Relaxed structures from a DFT study of these cases:
- a regular Si-Si bond with added F near the interface of nitrided SiO2 on Si(001)
- a regular Si-Si bond near the interface of nitrided SiO2 on Si(001)

They can include metastable forms and reference structures, such as a clean host or a free molecule. Learned potentials proposed many of the starting structures, and made any amorphous part.

A periodic cell (FH5N9O79Si169, charge -1), relaxed in r2SCAN:
263
Lattice="12.1738 0 0 0 12.1738 0 0.1774 0.0424 29.7856" pbc="T T T"
O 0.73 5.782 0.108
O 4.857 9.878 0.152
O 7.209 2.603 0.285
Si 10.693 11.731 0.333
Si 1.61 0.304 0.367
Si 8.758 3.059 0.549
Si 4.018 5.405 0.532
O 1.281 3.425 0.627
Si 10.759 7.9 0.591
Si 6.356 10.382 0.608
Si 5.776 1.927 0.656
Si 8.478 7.02 0.722
Si 3.414 9.307 0.713
Si 0.067 6.359 1.541
Si 9.783 1.271 1.727
Si 1.404 2.227 1.739
Si 10.939 9.891 1.81
Si 4.835 3.683 1.876
Si 8.601 4.982 1.862
Si 3.756 7.318 1.852
Si 7.343 8.664 1.907
Si 6.098 0.053 1.998
Si 2.416 10.956 1.967
Si 11.635 1.858 3.089
Si 10.549 5.466 3.064
Si 1.837 6.795 3.094
Si 8.02 0.631 3.215
Si 3.071 2.987 3.242
Si 6.715 4.351 3.161
Si 5.547 7.939 3.237
Si 9.162 9.304 3.249
Si 0.592 10.323 3.247
Si 4.237 11.658 3.304
Si 2.438 4.929 4.444
Si 9.856 7.343 4.442
Si 0.028 0.049 4.526
Si 7.337 2.505 4.491
Si 11.043 3.678 4.491
Si 6.14 6.122 4.586
Si 1.25 8.528 4.586
Si 4.891 9.773 4.574
Si 3.686 1.262 4.693
Si 8.576 11.047 4.667
Si 9.152 3.151 5.819
Si 0.658 4.357 5.848
Si 5.564 1.875 5.949
Si 4.267 5.507 5.872
Si 8.014 6.752 5.857
Si 11.594 7.954 5.918
Si 3.08 9.154 5.938
Si 6.718 10.396 5.944
Si 1.819 0.64 5.961
Si 10.427 11.65 5.966
Si 9.719 1.348 7.192
Si 1.283 2.567 7.208
Si 6.134 0.035 7.314
Si 4.907 3.703 7.275
Si 8.582 4.943 7.251
Si 0.051 6.133 7.269
Si 3.688 7.305 7.278
Si 7.37 8.552 7.259
Si 11.02 9.783 7.294
Si 2.457 10.97 7.302
Si 11.509 2.186 8.423
Si 7.983 0.654 8.635
Si 3.093 3.047 8.646
Si 6.746 4.324 8.622
Si 10.383 5.598 8.627
Si 5.537 7.914 8.619
Si 9.177 9.18 8.64
Si 1.894 6.643 8.654
Si 0.703 10.222 8.655
Si 4.303 11.56 8.653
F 11.9 0.875 9.291
Si 3.685 1.211 9.991
Si 7.362 2.48 9.965
Si 10.996 3.817 9.998
Si 2.525 4.858 10.028
Si 6.15 6.127 10.027
Si 9.78 7.378 10.036
Si 1.283 8.441 10.044
Si 4.908 9.714 10.004
Si 8.579 10.993 10.002
Si 0.389 11.199 10.727
Si 5.53 1.836 11.299
Si 9.197 3.091 11.314
Si 6.741 10.34 11.335
Si 1.949 0.582 11.439
Si 0.686 4.281 11.376
Si 4.332 5.525 11.413
Si 7.973 6.721 11.406
Si 11.608 7.938 11.42
Si 3.089 9.107 11.401
Si 10.379 11.498 11.419
Si 9.855 1.253 12.615
Si 6.091 12.168 12.649
Si 1.312 2.432 12.712
Si 4.988 3.657 12.682
Si 8.59 4.861 12.747
Si 12.213 6.083 12.753
Si 3.719 7.342 12.835
Si 7.344 8.545 12.765
Si 10.967 9.73 12.829
Si 2.455 10.905 12.782
Si 7.978 0.649 13.853
Si 11.66 1.792 14.046
Si 3.187 3.043 14.021
Si 6.775 4.23 14.118
Si 10.421 5.392 14.131
Si 4.309 11.514 14.079
Si 1.827 6.721 14.15
Si 5.573 7.96 14.211
Si 9.141 9.125 14.17
Si 0.617 10.337 14.205
Si 8.52 11.114 15.32
Si 3.764 1.209 15.381
Si 7.41 2.338 15.368
Si 2.525 4.829 15.377
Si 9.777 7.231 15.417
Si 12.195 0.026 15.542
Si 11.049 3.543 15.494
Si 6.164 6.022 15.506
Si 1.189 8.513 15.611
Si 4.993 9.86 15.591
Si 5.749 1.275 16.641
Si 1.873 0.905 16.739
Si 9.368 2.394 16.676
Si 0.883 3.85 16.716
Si 4.171 5.802 16.736
Si 6.619 11.221 16.725
Si 10.115 12.163 16.698
Si 7.924 6.931 16.755
Si 3.201 8.873 16.815
Si 11.383 8.046 16.893
O 7.268 8.46 17.04
H 10.785 9.409 16.965
O 3.719 7.34 17.063
O 1.399 2.39 17.295
H 5.586 1.852 18.004
O 0.72 4.865 17.985
O 2.344 12.14 18.011
O 9.028 3.199 18.118
O 4.241 5.147 18.239
N 9.972 11.335 18.259
O 0.427 10.464 18.388
N 7.199 10.787 18.386
Si 7.056 9.084 18.537
N 3.019 9.472 18.462
Si 1.967 10.784 18.819
Si 8.41 6.672 19.044
O 5.583 8.707 19.055
Si 8.487 11.65 19.116
Si 11.202 7.452 19.242
Si 11.211 10.57 19.212
O 8.204 1.078 19.32
O 8.15 8.268 19.44
Si 8.389 2.682 19.516
Si 0.845 5.208 19.556
O 7.144 5.842 19.599
Si 4.082 8.722 19.622
Si 3.816 5.575 19.749
N 9.956 6.191 19.688
O 0.435 6.777 19.745
O 6.913 3.274 19.897
O 3.721 7.178 19.974
O 2.346 4.965 20.098
N 10.984 9.008 20.058
O 11.891 4.333 20.326
O 1.971 11.025 20.419
O 11.356 11.692 20.402
Si 6.545 4.709 20.567
O 8.778 11.137 20.636
Si 10.367 4.789 20.711
O 4.946 4.898 20.701
N 9.401 3.286 20.806
O 4.057 9.613 20.987
Si 10.107 11.663 21.437
Si 2.925 10.574 21.64
Si 10.757 9.004 21.79
O 7.331 4.949 21.97
O 9.845 0.885 22.115
Si 9.32 2.388 22.317
O 10.468 5.337 22.259
O 9.448 8.177 22.251
O 3.478 11.948 22.289
O 10.509 10.483 22.441
O 12.058 8.457 22.593
O 2.177 9.717 22.776
O 7.854 2.229 23.037
O 5.844 0.514 23.075
O 10.381 3.003 23.356
Si 7.043 5.641 23.398
Si 4.305 0.326 23.546
Si 10.977 4.488 23.544
O 5.443 5.557 23.479
O 7.446 7.205 23.535
O 0.412 4.449 23.612
Si 0.957 9.107 23.619
Si 8.755 8.155 23.723
Si 6.986 1.226 23.984
O 2.89 5.247 23.998
O 3.85 1.78 24.141
O 8.399 9.639 24.303
O 7.908 0.062 24.571
O 7.773 4.78 24.561
Si 4.361 5.441 24.639
O 1.443 7.919 24.601
O 0.369 10.275 24.558
Si 1.567 4.647 24.712
H 9.665 7.518 24.668
O 4.152 11.406 24.732
O 10.362 5.036 24.931
O 10.287 11.457 25.077
O 6.18 1.959 25.229
Si 8.735 10.989 25.151
Si 4.622 2.462 25.427
O 1.875 3.297 25.537
O 4.656 4.085 25.48
O 4.488 6.793 25.517
Si 8.963 4.637 25.656
Si 11.661 10.922 25.73
O 1.098 5.657 25.861
O 5.351 9.394 25.878
Si 0.9 7.23 25.962
Si 4.349 10.658 26.133
O 11.502 7.445 26.22
O 9.04 3.134 26.25
Si 5.252 7.87 26.46
O 0.355 12.056 26.481
O 2.966 10.006 26.694
O 8.368 10.758 26.706
O 6.732 7.357 26.773
N 3.766 2.047 26.886
O 8.703 5.643 26.873
O 11.252 9.885 26.891
Si 2.283 2.937 27.067
O 1.696 7.78 27.241
O 9.208 8.194 27.227
O 4.843 11.748 27.241
Si 10.804 8.407 27.309
O 10.79 1.484 27.461
Si 8.135 7.016 27.479
Si 9.388 2.261 27.58
O 1.143 2.028 27.722
Si 2.86 8.754 27.731
Si 12.238 0.846 27.756
N 8.226 1.044 27.847
H 7.26 1.343 27.802
O 4.295 7.979 27.767
Si 4.203 0.85 28.04
O 2.332 4.251 28.036
Si 8.442 11.547 28.12
O 9.537 3.311 28.823
O 11.332 8.105 28.79
O 9.864 11.329 28.89
O 2.938 0.424 28.96
O 5.346 1.482 28.995
O 7.293 10.855 29.021
O 7.909 6.835 29.052
H 5.098 5.634 29.15
O 2.551 9.223 29.23
N 0.207 0.116 29.338
Si 2.079 4.716 29.591

A periodic cell (FH5N9O79Si169, charge -1), relaxed in r2SCAN:
263
Lattice="12.1738 0 0 0 12.1738 0 0.1774 0.0424 29.7856" pbc="T T T"
O 0.735 5.756 0.117
O 4.862 9.853 0.154
O 7.211 2.589 0.285
Si 10.694 11.719 0.335
Si 1.612 0.287 0.372
Si 4.029 5.383 0.54
Si 8.759 3.045 0.55
O 1.294 3.396 0.621
Si 10.766 7.874 0.59
Si 6.36 10.366 0.605
Si 5.78 1.913 0.663
Si 8.485 6.995 0.722
Si 3.418 9.283 0.717
Si 0.07 6.33 1.551
Si 9.786 1.259 1.73
Si 1.408 2.209 1.748
Si 10.943 9.869 1.802
Si 4.847 3.665 1.892
Si 8.601 4.961 1.873
Si 3.757 7.293 1.861
Si 7.35 8.644 1.897
Si 6.105 0.036 1.997
Si 2.419 10.934 1.965
Si 11.636 1.844 3.096
Si 10.548 5.434 3.077
Si 1.837 6.756 3.106
Si 8.024 0.617 3.219
Si 3.077 2.972 3.247
Si 6.729 4.323 3.189
Si 5.559 7.917 3.231
Si 9.165 9.285 3.242
Si 0.592 10.299 3.242
Si 4.243 11.641 3.297
Si 9.851 7.32 4.435
Si 0.033 0.027 4.52
Si 7.362 2.477 4.529
Si 11.05 3.655 4.518
Si 2.426 4.892 4.474
Si 6.143 6.106 4.595
Si 1.253 8.499 4.578
Si 4.901 9.753 4.56
Si 3.691 1.244 4.683
Si 8.582 11.028 4.662
Si 1.827 0.618 5.943
Si 9.192 3.087 5.877
Si 0.663 4.288 5.9
Si 4.269 5.483 5.879
Si 8.021 6.724 5.867
Si 11.593 7.914 5.905
Si 3.092 9.126 5.915
Si 6.721 10.379 5.936
Si 5.564 1.855 5.955
Si 10.43 11.62 5.967
Si 6.133 0.013 7.315
Si 9.77 1.283 7.278
Si 1.236 2.484 7.287
Si 4.915 3.692 7.282
Si 8.6 4.914 7.262
Si 0.044 6.105 7.271
Si 3.688 7.295 7.271
Si 7.363 8.533 7.257
Si 10.995 9.732 7.276
Si 2.455 10.927 7.281
Si 7.973 0.626 8.641
Si 11.551 1.921 8.646
Si 6.756 4.313 8.623
Si 10.403 5.538 8.648
Si 5.529 7.908 8.619
Si 9.163 9.162 8.639
Si 0.638 10.262 8.649
Si 4.298 11.568 8.645
Si 3.097 3.068 8.65
Si 1.871 6.692 8.65
F 1.691 0.571 8.775
Si 0.2 0.062 9.879
Si 3.692 1.229 10.02
Si 7.38 2.474 9.969
Si 11.012 3.737 10.012
Si 2.517 4.895 10.024
Si 6.152 6.121 10.023
Si 9.783 7.352 10.021
Si 1.253 8.482 10.042
Si 4.909 9.733 9.989
Si 8.602 10.986 10.015
Si 5.546 1.862 11.3
Si 9.197 3.099 11.334
Si 6.741 10.351 11.328
Si 10.507 11.596 11.273
Si 1.888 0.609 11.449
Si 0.688 4.282 11.38
Si 4.329 5.545 11.41
Si 7.973 6.725 11.401
Si 11.595 7.931 11.419
Si 3.081 9.134 11.391
Si 9.855 1.243 12.602
Si 6.096 12.19 12.636
Si 4.995 3.679 12.684
Si 7.347 8.562 12.748
Si 10.996 9.806 12.743
Si 1.315 2.458 12.751
Si 8.586 4.876 12.751
Si 12.219 6.089 12.758
Si 3.713 7.367 12.827
Si 2.433 10.932 12.786
Si 7.978 0.663 13.849
Si 11.639 1.823 14.05
Si 3.199 3.071 14.033
Si 4.289 11.559 14.049
Si 6.772 4.258 14.12
Si 10.419 5.418 14.13
Si 1.831 6.738 14.147
Si 9.173 9.192 14.095
Si 5.572 7.985 14.199
Si 0.606 10.352 14.203
Si 8.536 11.137 15.31
Si 3.764 1.233 15.386
Si 7.415 2.361 15.358
Si 2.53 4.854 15.38
Si 9.793 7.295 15.373
Si 12.19 0.056 15.534
Si 11.04 3.573 15.503
Si 6.165 6.053 15.502
Si 1.184 8.525 15.605
Si 4.972 9.888 15.563
Si 5.763 1.286 16.63
Si 1.869 0.924 16.74
Si 9.364 2.417 16.678
Si 0.882 3.874 16.713
Si 4.174 5.831 16.737
Si 7.938 6.976 16.721
Si 6.628 11.229 16.703
Si 10.118 12.183 16.699
Si 3.193 8.899 16.808
Si 11.382 8.068 16.889
O 7.262 8.492 17.024
H 10.795 9.435 16.966
O 3.718 7.369 17.055
O 1.397 2.412 17.289
H 5.596 1.847 17.998
O 0.726 4.889 17.983
O 2.335 12.163 18.015
O 9.013 3.217 18.119
O 4.237 5.173 18.238
N 9.966 11.349 18.255
O 0.422 10.483 18.388
N 7.189 10.803 18.372
Si 7.049 9.099 18.527
N 3.016 9.498 18.456
Si 1.962 10.805 18.821
Si 8.416 6.682 19.016
O 5.577 8.721 19.043
Si 8.479 11.663 19.109
Si 11.198 7.465 19.239
Si 11.204 10.582 19.21
O 8.197 1.09 19.314
O 8.141 8.274 19.423
Si 8.379 2.694 19.517
O 7.15 5.835 19.546
Si 0.845 5.224 19.555
Si 4.077 8.743 19.615
Si 3.812 5.599 19.748
N 9.954 6.201 19.679
O 0.432 6.792 19.745
O 6.904 3.282 19.903
O 3.709 7.202 19.968
O 2.346 4.983 20.099
N 10.976 9.019 20.053
O 11.888 4.344 20.315
O 1.967 11.041 20.421
O 11.346 11.702 20.401
Si 6.548 4.732 20.549
O 8.767 11.144 20.627
Si 10.365 4.798 20.706
O 4.952 4.932 20.695
N 9.396 3.296 20.803
O 4.056 9.632 20.98
Si 10.094 11.669 21.433
Si 2.922 10.586 21.641
Si 10.748 9.011 21.787
O 7.345 4.993 21.942
O 9.83 0.891 22.107
O 9.441 8.181 22.248
Si 9.314 2.397 22.314
O 10.477 5.342 22.254
O 3.478 11.955 22.294
O 10.496 10.49 22.437
O 12.052 8.466 22.585
O 2.174 9.72 22.769
O 7.848 2.24 23.035
O 5.848 0.511 23.081
O 10.384 3.006 23.346
Si 7.054 5.645 23.389
Si 10.989 4.488 23.537
O 5.456 5.53 23.476
O 7.439 7.212 23.543
Si 4.309 0.326 23.554
O 0.424 4.441 23.6
Si 0.956 9.107 23.614
Si 8.751 8.16 23.723
Si 6.99 1.23 23.987
O 2.901 5.237 23.995
O 3.856 1.781 24.147
O 8.396 9.645 24.299
O 7.798 4.776 24.537
O 7.923 0.071 24.567
Si 4.372 5.432 24.637
O 1.443 7.911 24.586
O 0.372 10.269 24.562
Si 1.575 4.639 24.706
H 9.665 7.522 24.663
O 4.153 11.402 24.735
O 10.38 5.032 24.927
O 10.293 11.448 25.081
O 6.185 1.958 25.234
Si 8.738 10.991 25.151
Si 4.627 2.46 25.435
O 1.88 3.292 25.536
O 4.662 4.083 25.49
O 4.505 6.793 25.5
Si 8.977 4.631 25.645
Si 11.666 10.914 25.738
O 1.101 5.652 25.85
O 5.357 9.392 25.879
Si 0.902 7.226 25.95
Si 4.353 10.654 26.137
O 9.05 3.13 26.245
O 11.504 7.443 26.209
Si 5.26 7.866 26.455
O 0.359 12.049 26.486
O 2.972 9.999 26.699
O 8.367 10.756 26.703
O 6.739 7.355 26.775
N 3.768 2.042 26.89
O 8.708 5.641 26.857
O 11.259 9.877 26.901
Si 2.284 2.931 27.068
O 1.699 7.775 27.228
O 9.214 8.188 27.23
O 4.846 11.745 27.244
Si 10.811 8.396 27.311
O 10.792 1.477 27.462
Si 8.142 7.007 27.478
Si 9.39 2.256 27.579
O 1.143 2.023 27.72
Si 2.865 8.741 27.729
Si 12.24 0.839 27.76
N 8.227 1.04 27.842
H 7.261 1.342 27.806
O 4.297 7.964 27.758
Si 4.203 0.845 28.045
O 2.335 4.246 28.036
Si 8.441 11.543 28.119
O 9.535 3.305 28.823
O 11.34 8.075 28.787
O 9.862 11.323 28.89
O 2.936 0.416 28.961
O 5.343 1.477 29.001
O 7.922 6.807 29.049
O 7.29 10.847 29.015
H 5.107 5.618 29.157
O 2.557 9.197 29.231
N 0.208 0.107 29.34
Si 2.089 4.696 29.597

A periodic cell (FH5N9O79Si169, net moment 1 μB), relaxed in r2SCAN:
263
Lattice="12.1738 0 0 0 12.1738 0 0.1774 0.0424 29.7856" pbc="T T T"
O 0.73 5.779 0.112
O 4.862 9.875 0.15
O 7.214 2.602 0.292
Si 10.698 11.727 0.331
Si 1.614 0.299 0.363
Si 8.764 3.055 0.549
Si 4.018 5.399 0.53
O 1.28 3.425 0.636
Si 10.758 7.894 0.589
Si 6.362 10.376 0.604
Si 5.782 1.922 0.654
Si 8.479 7.012 0.719
Si 3.419 9.303 0.706
Si 0.067 6.355 1.541
Si 9.788 1.265 1.728
Si 1.41 2.22 1.738
Si 3.762 7.315 1.847
Si 10.941 9.885 1.808
Si 4.839 3.676 1.874
Si 8.606 4.978 1.867
Si 7.344 8.656 1.905
Si 6.107 0.046 1.996
Si 2.418 10.95 1.964
Si 11.641 1.853 3.088
Si 10.553 5.46 3.071
Si 1.844 6.791 3.087
Si 8.026 0.625 3.214
Si 3.077 2.98 3.239
Si 6.715 4.346 3.159
Si 5.55 7.931 3.237
Si 9.163 9.296 3.243
Si 0.594 10.316 3.241
Si 4.242 11.653 3.294
Si 2.447 4.928 4.431
Si 9.854 7.339 4.442
Si 0.029 0.041 4.522
Si 7.337 2.5 4.486
Si 11.047 3.668 4.498
Si 6.143 6.115 4.59
Si 1.252 8.52 4.579
Si 4.895 9.772 4.568
Si 3.692 1.252 4.687
Si 8.581 11.037 4.665
Si 9.154 3.137 5.82
Si 0.672 4.349 5.84
Si 5.566 1.87 5.945
Si 4.267 5.496 5.871
Si 8.019 6.739 5.862
Si 11.6 7.939 5.917
Si 3.083 9.144 5.929
Si 6.722 10.39 5.941
Si 1.825 0.628 5.954
Si 10.432 11.634 5.966
Si 9.704 1.321 7.186
Si 1.31 2.56 7.191
Si 6.139 0.031 7.309
Si 4.91 3.694 7.277
Si 8.591 4.927 7.255
Si 0.045 6.114 7.271
Si 3.694 7.303 7.275
Si 7.368 8.542 7.255
Si 11.015 9.764 7.3
Si 2.47 10.961 7.303
Si 11.455 2.364 8.291
Si 7.981 0.647 8.64
Si 3.093 3.051 8.648
Si 6.748 4.322 8.62
Si 10.384 5.585 8.636
Si 1.891 6.65 8.644
Si 5.538 7.909 8.622
Si 9.171 9.17 8.639
Si 4.306 11.563 8.648
Si 0.716 10.192 8.669
F 11.921 0.881 9.215
Si 3.682 1.206 9.991
Si 7.357 2.479 9.964
Si 10.99 3.814 10.027
Si 2.52 4.867 10.034
Si 6.15 6.12 10.028
Si 9.77 7.376 10.036
Si 4.906 9.721 9.998
Si 8.579 10.979 9.999
Si 1.293 8.41 10.069
Si 0.194 11.767 10.286
Si 5.524 1.844 11.303
Si 9.187 3.083 11.325
Si 6.739 10.336 11.339
Si 0.688 4.269 11.385
Si 4.332 5.527 11.416
Si 7.97 6.713 11.41
Si 11.599 7.903 11.428
Si 3.102 9.097 11.413
Si 10.379 11.484 11.437
Si 1.949 0.558 11.459
Si 9.852 1.252 12.633
Si 6.088 12.173 12.641
Si 1.306 2.423 12.73
Si 4.987 3.662 12.691
Si 8.586 4.856 12.755
Si 12.221 6.063 12.774
Si 7.341 8.539 12.763
Si 10.99 9.706 12.838
Si 2.464 10.882 12.817
Si 3.719 7.334 12.851
Si 7.967 0.65 13.861
Si 3.188 3.043 14.029
Si 11.652 1.797 14.065
Si 6.771 4.237 14.127
Si 10.416 5.392 14.139
Si 4.304 11.533 14.082
Si 1.829 6.717 14.165
Si 5.573 7.962 14.221
Si 9.142 9.139 14.155
Si 0.619 10.332 14.234
Si 8.527 11.12 15.323
Si 3.759 1.215 15.396
Si 7.412 2.346 15.373
Si 2.525 4.826 15.386
Si 9.786 7.246 15.411
Si 11.046 3.55 15.51
Si 6.166 6.028 15.518
Si 12.191 0.035 15.556
Si 1.187 8.499 15.626
Si 4.979 9.862 15.591
Si 5.757 1.275 16.643
Si 9.366 2.397 16.689
Si 0.883 3.854 16.729
Si 4.173 5.803 16.747
Si 6.622 11.217 16.724
Si 10.114 12.165 16.712
Si 1.872 0.905 16.759
Si 7.929 6.944 16.755
Si 3.193 8.874 16.828
Si 11.38 8.05 16.905
O 7.265 8.471 17.035
H 10.792 9.418 16.954
O 3.715 7.341 17.056
O 1.398 2.392 17.303
H 5.586 1.844 18.007
O 0.726 4.875 17.989
O 2.342 12.138 18.023
O 9.02 3.203 18.122
O 4.234 5.148 18.246
N 9.964 11.329 18.26
O 0.421 10.47 18.39
N 7.191 10.789 18.382
Si 7.049 9.084 18.539
N 3.012 9.472 18.469
Si 1.96 10.782 18.834
Si 8.411 6.672 19.047
O 5.573 8.707 19.042
Si 8.48 11.651 19.121
Si 11.206 10.57 19.221
O 8.2 1.08 19.309
Si 11.197 7.454 19.257
O 8.141 8.268 19.438
Si 8.384 2.683 19.524
Si 0.844 5.212 19.565
O 7.142 5.832 19.577
Si 4.079 8.725 19.631
N 9.954 6.193 19.69
O 0.433 6.78 19.748
Si 3.813 5.577 19.76
O 6.908 3.273 19.901
O 3.717 7.18 19.976
O 2.344 4.966 20.105
N 10.978 9.01 20.062
O 11.886 4.332 20.319
O 1.963 11.017 20.431
O 11.346 11.697 20.403
Si 6.546 4.712 20.568
O 8.77 11.137 20.636
Si 10.365 4.787 20.718
O 4.948 4.903 20.704
N 9.398 3.286 20.809
O 4.061 9.621 20.987
Si 10.099 11.664 21.442
Si 2.927 10.576 21.652
Si 10.755 9.005 21.8
O 7.34 4.967 21.961
O 9.833 0.887 22.113
Si 9.315 2.391 22.325
O 10.473 5.336 22.261
O 9.449 8.174 22.257
O 3.478 11.952 22.291
O 10.504 10.485 22.443
O 12.064 8.462 22.589
O 2.188 9.709 22.783
O 7.849 2.237 23.04
O 5.845 0.516 23.077
O 10.383 3.003 23.356
Si 7.046 5.643 23.399
Si 10.984 4.486 23.548
O 5.448 5.543 23.478
O 7.441 7.208 23.538
Si 4.306 0.329 23.55
O 0.418 4.445 23.61
Si 0.962 9.104 23.623
Si 8.751 8.155 23.73
Si 6.985 1.228 23.988
O 2.894 5.242 23.999
O 3.852 1.782 24.145
O 8.4 9.642 24.302
O 7.913 0.066 24.569
O 7.783 4.78 24.555
Si 4.365 5.436 24.64
O 1.439 7.913 24.603
O 0.371 10.275 24.556
Si 1.571 4.642 24.713
H 9.659 7.516 24.675
O 4.152 11.405 24.732
O 10.369 5.035 24.934
Si 8.738 10.992 25.15
O 10.29 11.457 25.076
O 6.182 1.957 25.235
Si 4.625 2.463 25.432
O 1.876 3.292 25.54
O 4.658 4.085 25.488
O 4.494 6.793 25.51
Si 8.969 4.636 25.656
Si 11.664 10.921 25.73
O 1.1 5.651 25.863
O 5.354 9.393 25.877
Si 0.898 7.224 25.964
Si 4.351 10.655 26.131
O 11.499 7.437 26.224
O 9.044 3.133 26.251
Si 5.255 7.869 26.458
O 0.358 12.052 26.483
O 2.968 10.003 26.693
O 8.371 10.758 26.705
O 6.734 7.356 26.776
N 3.769 2.045 26.891
O 8.706 5.643 26.872
O 11.252 9.881 26.889
Si 2.285 2.933 27.068
O 1.694 7.776 27.242
O 9.209 8.193 27.239
O 4.846 11.744 27.241
Si 10.805 8.405 27.311
O 10.795 1.483 27.465
Si 8.136 7.013 27.481
Si 9.392 2.26 27.58
O 1.149 2.023 27.729
Si 2.861 8.749 27.727
Si 12.241 0.843 27.755
N 8.231 1.044 27.849
H 7.264 1.34 27.785
O 4.295 7.974 27.764
Si 4.207 0.846 28.039
O 2.331 4.247 28.04
Si 8.447 11.546 28.118
O 9.543 3.309 28.827
O 11.337 8.107 28.793
O 9.868 11.328 28.891
O 2.945 0.416 28.963
O 5.35 1.475 28.998
O 7.301 10.849 29.021
O 7.907 6.822 29.055
H 5.102 5.627 29.151
O 2.555 9.218 29.228
N 0.211 0.111 29.34
Si 2.078 4.712 29.591
